Relaxed structures: Fm-3m Al(110) on P4132 Mo3Al2C(110)

6 cells of Al(110) on 1 of Mo3Al2C(110), with [1-1-1] along [001]; the film is strained by −0.6% and −0.6% in the plane and +0.8% along its normal. The learned potential PET-MAD placed the film on the substrate, for up to three pairs of terminations. DFT then relaxed up to 6 Å on each side of the interface, with the rest of the substrate held and the rest of the film rigid, and the same atoms of each slab alone.

The interface (Al78C12Mo36), relaxed in r2SCAN+rVV10:
126
Lattice="6.8465 0 0 0 9.6824 0 0 0 40.32" pbc="T T F"
Al 1.242 4.086 6.93
Al 3.891 8.02 6.931
C 5.99 1.207 6.952
Mo 5.524 3.245 7.532
Mo 6.459 8.863 7.536
Mo 5.994 6.051 7.786
C 4.216 4.787 7.989
C 0.919 7.316 7.989
Mo 4.398 0.744 8.171
Mo 0.73 1.681 8.174
Mo 2.568 6.05 8.436
Mo 3.127 3.223 8.965
Mo 2.013 8.874 8.96
C 2.564 1.211 9.159
Al 0.488 4.198 9.333
Al 4.652 7.91 9.333
Al 5.604 2.427 10.028
Al 6.377 9.681 10.03
Mo 4.811 5.228 10.12
Mo 0.325 6.886 10.119
Mo 3.74 0.426 10.877
Mo 1.392 2.001 10.875
Al 2.192 4.852 11.059
Al 2.947 7.252 11.06
Al 3.871 3.083 11.727
C 5.992 6.051 11.702
Al 1.267 9.024 11.727
Mo 6.515 4.001 12.08
Mo 5.467 8.102 12.08
Mo 5.991 1.21 12.451
C 4.279 0 12.92
C 0.856 2.421 12.92
Mo 4.279 5.582 12.92
Mo 0.856 6.521 12.92
Mo 2.567 1.21 13.39
Mo 2.043 4.001 13.76
Mo 3.091 8.102 13.76
Al 4.678 3.067 14.131
C 2.567 6.051 14.131
Al 0.457 9.036 14.131
Al 6.389 4.841 14.777
Al 5.592 7.262 14.777
Mo 4.803 0.37 14.97
Mo 0.332 2.05 14.97
Mo 3.747 5.187 15.735
Mo 1.377 6.891 15.729
Al 2.958 2.4 15.864
Al 2.174 9.67 15.892
Al 1.262 4.18 16.5
Al 3.88 7.907 16.542
C 6.005 1.196 16.588
Mo 5.444 3.21 16.838
Mo 6.514 8.851 16.878
Mo 5.972 6.055 17.282
Mo 4.253 0.74 17.797
Mo 0.897 1.665 17.767
C 4.343 4.821 17.837
C 0.824 7.268 17.829
Mo 2.568 6.051 18.217
Mo 3.062 3.278 18.394
Mo 2.059 8.837 18.52
Al 0.411 4.191 18.855
Al 4.683 7.872 18.943
C 2.66 1.214 19.105
Al 5.516 2.425 19.577
Al 6.37 9.665 19.553
Mo 4.719 5.215 19.909
Mo 0.312 6.804 19.86
Mo 1.358 2.096 20.512
Al 2.178 4.736 20.617
Al 2.916 7.239 20.627
Mo 3.81 0.279 20.718
Al 1.312 9.151 21.33
Al 6.584 4.186 21.387
Al 3.8 2.949 21.505
Al 5.407 7.868 21.587
Al 6.185 1.236 21.964
Al 0.888 6.548 22.505
Al 4.076 5.544 22.664
Al 2.98 8.213 23.1
Al 1.621 2.666 23.152
Al 4.09 0.956 23.446
Al 0.026 9.004 23.718
Al 6.405 4.423 23.891
Al 4.043 3.431 24.61
Al 6.453 1.873 24.848
Al 2.06 5.227 24.769
Al 2.033 0.443 25.047
Al 6.606 6.759 25.038
Al 4.47 8.418 25.126
Al 2.003 2.85 26.33
Al 4.296 5.916 26.263
Al 2.067 7.596 26.295
Al 4.304 1.212 26.366
Al 6.656 9.252 26.435
Al 6.586 4.368 26.466
Al 2.038 0.363 27.775
Al 6.602 1.976 27.775
Al 4.32 3.59 27.775
Al 2.038 5.204 27.775
Al 6.602 6.817 27.775
Al 4.32 8.431 27.775
Al 4.32 1.17 29.221
Al 2.038 2.784 29.221
Al 6.603 4.398 29.221
Al 4.32 6.011 29.221
Al 2.038 7.625 29.221
Al 6.603 9.239 29.221
Al 2.038 0.365 30.601
Al 6.602 1.979 30.601
Al 4.32 3.592 30.601
Al 2.038 5.206 30.601
Al 6.602 6.82 30.601
Al 4.32 8.434 30.601
Al 4.314 1.176 32.075
Al 2.032 2.789 32.075
Al 6.597 4.403 32.075
Al 4.314 6.017 32.075
Al 2.032 7.63 32.075
Al 6.597 9.244 32.075
Al 2.032 0.367 33.411
Al 6.596 1.981 33.411
Al 4.314 3.595 33.411
Al 2.032 5.209 33.411
Al 6.596 6.822 33.411
Al 4.314 8.436 33.411

The strained slab of Fm-3m Al(110) alone (Al54), relaxed in r2SCAN+rVV10:
54
Lattice="6.8465 0 0 0 9.6824 0 0 0 25.6" pbc="T T F"
Al 2.03 0.348 7.172
Al 6.595 1.962 7.172
Al 4.312 3.575 7.173
Al 2.03 5.189 7.172
Al 6.595 6.803 7.172
Al 4.313 8.417 7.172
Al 4.313 1.155 8.545
Al 2.031 2.769 8.545
Al 6.595 4.383 8.545
Al 4.313 5.996 8.545
Al 2.031 7.61 8.545
Al 6.595 9.224 8.545
Al 2.03 0.349 9.96
Al 6.594 1.963 9.959
Al 4.312 3.577 9.96
Al 2.03 5.19 9.96
Al 6.594 6.804 9.96
Al 4.312 8.418 9.96
Al 4.311 1.157 11.348
Al 2.029 2.771 11.348
Al 6.593 4.384 11.348
Al 4.311 5.998 11.348
Al 2.029 7.612 11.348
Al 6.594 9.226 11.348
Al 2.028 0.351 12.793
Al 6.592 1.965 12.793
Al 4.31 3.579 12.793
Al 2.028 5.193 12.793
Al 6.592 6.806 12.793
Al 4.31 8.42 12.793
Al 4.31 1.159 14.238
Al 2.028 2.773 14.238
Al 6.592 4.387 14.238
Al 4.31 6 14.238
Al 2.028 7.614 14.238
Al 6.592 9.228 14.238
Al 2.028 0.354 15.619
Al 6.592 1.968 15.619
Al 4.31 3.581 15.619
Al 2.028 5.195 15.619
Al 6.592 6.809 15.619
Al 4.31 8.422 15.619
Al 4.304 1.165 17.093
Al 2.022 2.778 17.093
Al 6.587 4.392 17.093
Al 4.304 6.006 17.093
Al 2.022 7.619 17.093
Al 6.587 9.233 17.093
Al 2.021 0.356 18.428
Al 6.586 1.97 18.428
Al 4.303 3.584 18.428
Al 2.021 5.198 18.428
Al 6.586 6.811 18.428
Al 4.303 8.425 18.428

The interface (Al78C12Mo36), relaxed in r2SCAN+rVV10:
126
Lattice="6.8465 0 0 0 9.6824 0 0 0 40.32" pbc="T T F"
Al 6.145 4.744 6.964
Al 5.853 7.409 6.962
Mo 4.864 0.358 7.325
Mo 0.249 2.083 7.317
Al 3.029 2.424 7.908
Al 2.086 9.668 7.908
Mo 3.639 5.157 8.079
Mo 1.493 6.935 8.078
Al 1.228 4.218 8.61
Al 3.908 7.885 8.603
C 6.001 1.196 8.759
Mo 5.482 3.271 9.172
Mo 6.506 8.816 9.201
Mo 5.982 6.049 9.515
Mo 4.253 0.754 9.912
Mo 0.875 1.663 9.928
C 4.273 4.843 9.976
C 0.869 7.24 9.975
Mo 2.575 6.049 10.463
Mo 3.098 3.241 10.784
Mo 2.041 8.855 10.779
C 2.567 1.209 11.139
Al 0.487 4.178 11.121
Al 4.65 7.926 11.119
Al 5.602 2.423 11.801
Al 6.379 9.681 11.804
Mo 4.798 5.234 11.998
Mo 0.334 6.875 11.993
Mo 3.755 0.37 12.721
Mo 1.38 2.05 12.721
Al 2.169 4.841 12.914
Al 2.966 7.262 12.914
Al 3.881 3.067 13.56
C 5.991 6.051 13.56
Al 1.254 9.036 13.56
Mo 6.515 4.001 13.931
Mo 5.467 8.102 13.931
Mo 5.991 1.21 14.301
C 4.279 0 14.771
C 0.856 2.421 14.771
Mo 4.279 5.582 14.771
Mo 0.856 6.521 14.771
Mo 2.567 1.21 15.24
Mo 2.055 3.989 15.575
Mo 3.089 8.092 15.585
Al 4.669 3.077 15.979
C 2.553 6.041 15.971
Al 0.462 9.03 15.972
Al 5.615 7.253 16.633
Al 6.394 4.833 16.65
Mo 4.822 0.413 16.82
Mo 0.347 2.014 16.843
Mo 3.772 5.274 17.534
Mo 1.38 6.905 17.558
Al 2.196 0.011 17.706
Al 2.94 2.455 17.757
Al 3.916 7.939 18.368
C 6.017 1.18 18.515
Al 1.165 4.157 18.501
Mo 5.371 3.17 18.626
Mo 6.573 8.863 18.716
Mo 5.96 6.03 19.207
Mo 4.102 0.771 19.533
Mo 1.024 1.65 19.568
C 4.279 4.664 19.599
C 0.807 7.223 19.6
Mo 2.611 5.996 19.896
Mo 2.057 8.768 20.331
Al 4.598 7.835 20.804
C 2.553 1.159 20.927
Mo 3.249 3.243 20.859
Al 0.667 4.496 21.071
Al 5.753 2.387 21.236
Al 6.549 9.49 21.401
Al 4.827 5.24 21.632
Al 3.963 0.408 22.196
Al 1.365 2.05 22.296
Al 2.134 6.859 22.251
Al 4.26 2.876 23.417
Al 2.103 4.372 23.404
Al 1.716 9.157 23.417
Al 6.65 5.92 23.534
Al 4.443 7.585 23.503
Al 6.283 1.049 23.724
Al 6.572 3.512 24.838
Al 4.083 0.249 24.911
Al 1.933 1.89 24.918
Al 4.325 5.156 24.891
Al 2.059 6.784 24.918
Al 6.529 8.319 24.983
Al 4.254 2.691 26.277
Al 1.995 4.315 26.289
Al 6.573 5.895 26.32
Al 4.266 7.518 26.334
Al 1.945 9.155 26.336
Al 6.517 1.09 26.376
Al 4.254 0.264 27.732
Al 1.972 1.878 27.732
Al 6.536 3.492 27.732
Al 4.254 5.105 27.732
Al 1.972 6.719 27.732
Al 6.536 8.333 27.732
Al 6.537 1.072 29.177
Al 4.254 2.686 29.177
Al 1.972 4.299 29.177
Al 6.537 5.913 29.177
Al 4.254 7.527 29.177
Al 1.972 9.141 29.177
Al 4.254 0.266 30.558
Al 1.972 1.88 30.558
Al 6.536 3.494 30.558
Al 4.254 5.108 30.558
Al 1.972 6.721 30.558
Al 6.536 8.335 30.558
Al 6.531 1.077 32.032
Al 4.248 2.691 32.032
Al 1.966 4.305 32.032
Al 6.531 5.918 32.032
Al 4.248 7.532 32.032
Al 1.966 9.146 32.032
Al 4.248 0.269 33.367
Al 1.965 1.883 33.367
Al 6.53 3.497 33.367
Al 4.248 5.11 33.367
Al 1.965 6.724 33.367
Al 6.53 8.338 33.367

The interface (Al78C12Mo36), relaxed in r2SCAN+rVV10:
126
Lattice="6.8465 0 0 0 9.6824 0 0 0 40.32" pbc="T T F"
Al 2.994 2.52 7.087
Al 2.128 9.587 7.08
Mo 3.496 5.152 7.189
Mo 1.631 6.952 7.187
Al 1.03 4.254 7.529
Al 4.095 7.85 7.537
C 5.988 1.204 8.124
Mo 5.462 3.198 8.36
Mo 6.521 8.898 8.362
Mo 5.983 6.046 8.517
Mo 4.113 0.723 8.779
Mo 1.008 1.7 8.79
C 4.271 4.857 9.009
C 0.863 7.227 9.006
Mo 2.574 6.052 9.541
Mo 3.139 3.249 9.865
Mo 1.997 8.846 9.86
Al 0.513 4.152 10.14
Al 4.627 7.955 10.14
C 2.566 1.209 10.157
Al 5.602 2.434 10.872
Al 6.38 9.674 10.872
Mo 4.812 5.243 11.029
Mo 0.321 6.868 11.023
Mo 3.771 0.411 11.723
Mo 1.364 2.012 11.724
Al 2.157 4.836 11.976
Al 2.98 7.268 11.977
Al 3.881 3.067 12.59
C 5.991 6.051 12.59
Al 1.254 9.036 12.59
Mo 6.515 4.001 12.96
Mo 5.467 8.102 12.96
Mo 5.991 1.21 13.331
C 4.279 0 13.8
C 0.856 2.421 13.8
Mo 4.279 5.582 13.8
Mo 0.856 6.521 13.8
Mo 2.567 1.21 14.269
Mo 2.043 4.001 14.64
Mo 3.091 8.102 14.64
Al 4.678 3.067 15.01
C 2.567 6.051 15.01
Al 0.457 9.036 15.01
Al 6.377 4.843 15.645
Al 5.604 7.26 15.645
Mo 4.777 0.437 15.866
Mo 0.358 1.985 15.866
Mo 3.753 5.219 16.61
Mo 1.381 6.882 16.611
Al 2.175 0.003 16.745
Al 2.959 2.417 16.745
Al 1.248 4.184 17.37
Al 3.886 7.919 17.369
C 5.992 1.208 17.523
Mo 5.416 3.198 17.655
Mo 6.565 8.9 17.66
Mo 5.985 6.053 18.155
Mo 4.13 0.739 18.658
Mo 1.005 1.681 18.659
C 4.38 4.819 18.76
C 0.762 7.274 18.756
Mo 2.576 6.053 19.099
Mo 3.057 3.275 19.32
Mo 2.077 8.828 19.318
Al 0.431 4.255 19.725
Al 4.704 7.852 19.723
C 2.569 1.21 20.117
Al 5.58 2.433 20.252
Al 6.402 9.668 20.261
Mo 4.796 5.288 20.846
Mo 0.343 6.816 20.839
Al 2.153 4.797 21.562
Al 2.983 7.306 21.56
Al 1.638 0.246 21.753
Al 3.504 2.175 21.752
Al 6.449 3.835 22.225
Al 5.527 8.25 22.225
Al 5.994 1.204 22.925
Al 3.9 4.447 23.418
Al 6 6.045 23.435
Al 1.241 7.656 23.418
Al 1.552 2.745 23.473
Al 3.59 9.358 23.473
Al 1.313 0.384 24.739
Al 3.833 2.036 24.738
Al 1.482 5.207 24.718
Al 3.668 6.896 24.715
Al 6.08 3.573 24.845
Al 5.912 8.528 24.843
Al 5.997 1.209 26.2
Al 1.47 2.818 26.194
Al 3.738 4.448 26.184
Al 5.997 6.051 26.198
Al 1.41 7.655 26.184
Al 3.676 9.284 26.193
Al 1.433 0.403 27.591
Al 3.716 2.017 27.591
Al 5.998 3.631 27.591
Al 1.433 5.244 27.591
Al 3.716 6.858 27.591
Al 5.998 8.472 27.591
Al 5.998 1.209 29.036
Al 1.434 2.823 29.036
Al 3.716 4.437 29.036
Al 5.998 6.05 29.036
Al 1.434 7.664 29.036
Al 3.716 9.278 29.036
Al 1.433 0.401 30.417
Al 3.715 2.015 30.417
Al 5.997 3.628 30.417
Al 1.433 5.242 30.417
Al 3.715 6.856 30.417
Al 5.997 8.47 30.417
Al 5.992 1.204 31.891
Al 1.428 2.818 31.891
Al 3.71 4.431 31.891
Al 5.992 6.045 31.891
Al 1.428 7.659 31.891
Al 3.71 9.273 31.891
Al 1.427 0.398 33.226
Al 3.709 2.012 33.226
Al 5.991 3.626 33.226
Al 1.427 5.24 33.226
Al 3.709 6.853 33.226
Al 5.991 8.467 33.226
